Relaxed structures from a DFT study of these cases:
- an inhibitor layer of 1,2-ethanedithiol (bound by ethanedithiol → C2H5S2* + ½ H2) on bare TiN(100)
- a full inhibitor layer of 1,2-ethanedithiol (bound by ethanedithiol → C2H5S2* + ½ H2) on bare TiN(100)

They can include metastable forms and reference structures, such as a clean host or a free molecule. Learned potentials proposed many of the starting structures, and made any amorphous part.

A slab (C10H25N80S10Ti80), relaxed in r2SCAN+rVV10 with the first 80 atoms held:
205
Lattice="13.3585 0 0 0 13.3585 0 0 0 25" pbc="T T F"
N 0 0 6
N 6.679 0 6
Ti 4.676 0.668 6
Ti 11.355 0.668 6
N 2.672 1.336 6
N 9.351 1.336 6
Ti 0.668 2.004 6
Ti 7.347 2.004 6
N 5.343 2.672 6
N 12.023 2.672 6
Ti 3.34 3.34 6
Ti 10.019 3.34 6
N 1.336 4.008 6
N 8.015 4.008 6
Ti 6.011 4.676 6
Ti 12.691 4.676 6
N 4.008 5.343 6
N 10.687 5.343 6
Ti 2.004 6.011 6
Ti 8.683 6.011 6
N 0 6.679 6
N 6.679 6.679 6
Ti 4.676 7.347 6
Ti 11.355 7.347 6
N 2.672 8.015 6
N 9.351 8.015 6
Ti 0.668 8.683 6
Ti 7.347 8.683 6
N 5.343 9.351 6
N 12.023 9.351 6
Ti 3.34 10.019 6
Ti 10.019 10.019 6
N 1.336 10.687 6
N 8.015 10.687 6
Ti 6.011 11.355 6
Ti 12.691 11.355 6
N 4.008 12.023 6
N 10.687 12.023 6
Ti 2.004 12.691 6
Ti 8.683 12.691 6
Ti 0 0 8.112
Ti 6.679 0 8.112
N 4.676 0.668 8.112
N 11.355 0.668 8.112
Ti 2.672 1.336 8.112
Ti 9.351 1.336 8.112
N 0.668 2.004 8.112
N 7.347 2.004 8.112
Ti 5.343 2.672 8.112
Ti 12.023 2.672 8.112
N 3.34 3.34 8.112
N 10.019 3.34 8.112
Ti 1.336 4.008 8.112
Ti 8.015 4.008 8.112
N 6.011 4.676 8.112
N 12.691 4.676 8.112
Ti 4.008 5.343 8.112
Ti 10.687 5.343 8.112
N 2.004 6.011 8.112
N 8.683 6.011 8.112
Ti 0 6.679 8.112
Ti 6.679 6.679 8.112
N 4.676 7.347 8.112
N 11.355 7.347 8.112
Ti 2.672 8.015 8.112
Ti 9.351 8.015 8.112
N 0.668 8.683 8.112
N 7.347 8.683 8.112
Ti 5.343 9.351 8.112
Ti 12.023 9.351 8.112
N 3.34 10.019 8.112
N 10.019 10.019 8.112
Ti 1.336 10.687 8.112
Ti 8.015 10.687 8.112
N 6.011 11.355 8.112
N 12.691 11.355 8.112
Ti 4.008 12.023 8.112
Ti 10.687 12.023 8.112
N 2.004 12.691 8.112
N 8.683 12.691 8.112
N 0.002 0.004 10.242
Ti 4.675 0.665 10.241
Ti 11.353 0.658 10.225
N 2.676 1.34 10.241
N 9.35 1.332 10.243
Ti 0.69 2.036 10.243
Ti 7.339 1.977 10.238
N 12.02 2.672 10.244
Ti 3.321 3.336 10.227
Ti 10.005 3.358 10.233
N 8.008 3.996 10.24
Ti 6.029 4.692 10.234
Ti 12.698 4.682 10.235
N 4 5.342 10.244
N 10.683 5.342 10.24
Ti 1.976 6.009 10.249
Ti 8.667 6 10.227
N 6.679 6.68 10.249
Ti 4.682 7.34 10.216
Ti 11.364 7.334 10.22
N 2.675 8.008 10.237
N 9.354 8.013 10.234
Ti 0.679 8.695 10.231
Ti 7.343 8.672 10.219
N 5.344 9.357 10.239
Ti 3.326 10.015 10.221
Ti 10.024 10.026 10.241
N 8.017 10.678 10.24
Ti 12.712 11.327 10.227
N 10.692 12.019 10.246
Ti 2.006 12.702 10.219
Ti 8.659 12.679 10.22
N 5.341 2.676 10.253
N 1.332 4.018 10.262
N 13.355 6.689 10.277
N 12.025 9.343 10.262
N 1.344 10.692 10.258
Ti 6.031 11.378 10.251
N 4.009 12.022 10.255
N 6.673 13.356 10.263
Ti 9.353 1.32 12.233
Ti 12.014 2.667 12.234
Ti 3.998 5.337 12.235
Ti 9.348 8.004 12.215
Ti 5.361 9.344 12.225
Ti 10.703 12.009 12.24
Ti 0 13.354 12.23
N 4.664 0.671 12.339
Ti 2.68 1.375 12.324
N 7.351 1.984 12.344
Ti 5.359 2.67 12.265
N 3.354 3.353 12.317
Ti 8.005 4.011 12.293
N 5.99 4.693 12.325
N 12.666 4.68 12.342
Ti 10.681 5.327 12.308
N 8.682 6.005 12.315
N 4.682 7.344 12.312
N 11.298 7.327 12.265
Ti 2.692 8.027 12.31
N 0.719 8.71 12.289
N 7.355 8.687 12.323
N 3.376 9.998 12.293
Ti 8.017 10.691 12.317
Ti 3.983 12.008 12.28
N 1.995 12.725 12.279
N 8.707 12.683 12.318
N 11.355 0.662 12.39
N 0.653 2.009 12.373
N 10.012 3.317 12.365
N 2 6.026 12.353
Ti 6.676 6.683 12.412
Ti 13.324 6.721 12.355
Ti 12.043 9.346 12.365
N 10.035 10.004 12.38
Ti 1.354 10.693 12.385
N 5.999 11.341 12.373
N 12.694 11.355 12.373
Ti 1.306 4.029 12.459
Ti 6.663 13.347 12.451
S 12.704 8.262 14.606
H 0.465 1.451 14.737
H 5.469 11.346 14.74
S 2.057 11.413 14.708
S 7.005 3.511 14.779
S 6.7 0.045 14.914
S 2.86 1.482 14.949
S 1.458 4.451 14.872
S 6.884 7.052 14.88
S 2.921 7.698 14.899
H 10.336 7.867 14.884
S 8.442 10.644 14.949
S 10.453 5.082 14.951
H 9.222 5.664 15
H 2.841 0.116 15.079
H 8.456 9.301 15.098
H 1.619 7.625 15.272
H 7.561 2.45 15.398
H 5.046 5.545 15.378
H 4.248 9.595 15.393
C 11.222 7.736 15.516
C 6.006 11.845 15.548
C 1.145 1.705 15.551
C 5.977 5.821 15.881
C 3.367 9.172 15.879
C 0.914 3.129 16.012
C 11.295 6.298 16.017
H 12.33 5.951 16.076
C 2.269 10.209 16.056
C 7.054 10.917 16.122
H 13.203 3.25 16.215
C 6.772 4.58 16.242
H 1.309 9.72 16.24
H 6.638 9.931 16.349
H 5.281 12.087 16.331
H 0.996 0.998 16.369
H 11.102 8.418 16.361
H 7.748 4.84 16.657
H 5.695 6.319 16.813
H 1.45 3.306 16.947
H 3.679 8.79 16.855
H 2.515 10.802 16.942
H 6.219 3.975 16.966
H 10.838 6.197 17.004
H 7.498 11.342 17.023
